Relaxed surfaces of Mg4Sb2O9 (P-3c1)

Miller indices refer to the conventional cell with roughly a = 5.2 Å, c = 13.9 Å. A slab's termination, or an adsorbate's site, needn't be the most stable one. Unless it was free, the lattice is the bulk crystal's, which may come from another functional.

A (0001) slab (8 Mg, 18 O and 4 Sb atoms), relaxed in r2SCAN:
30
Lattice="5.195 0 0 -2.5975 4.499 0 0 0 27.4673" pbc="T T F"
Mg 0 2.999 7.677
O 3.458 0.146 8.001
O 0.995 1.432 8.001
O 3.34 2.921 8.001
Mg 0 0 8.861
Sb 2.597 1.5 9.067
O 1.706 0.001 10.223
O 4.341 1.477 10.223
O 1.745 3.021 10.223
Sb 0 2.999 11.297
Mg 0 0 11.789
O 0.752 1.657 12.51
O -1.538 3.019 12.51
O 0.787 4.321 12.51
Mg 2.597 1.5 13.316
Mg 0 2.999 14.151
O 1.811 0.178 14.957
O 4.136 1.48 14.957
O 1.846 2.842 14.957
Mg 0 0 15.678
Sb 2.597 1.5 16.17
O 0.852 1.478 17.244
O -1.744 3.022 17.244
O 0.892 4.498 17.244
Sb 0 2.999 18.4
Mg 0 0 18.607
O -0.743 1.578 19.466
O 1.603 3.067 19.466
O -0.86 4.353 19.466
Mg 2.597 1.5 19.79
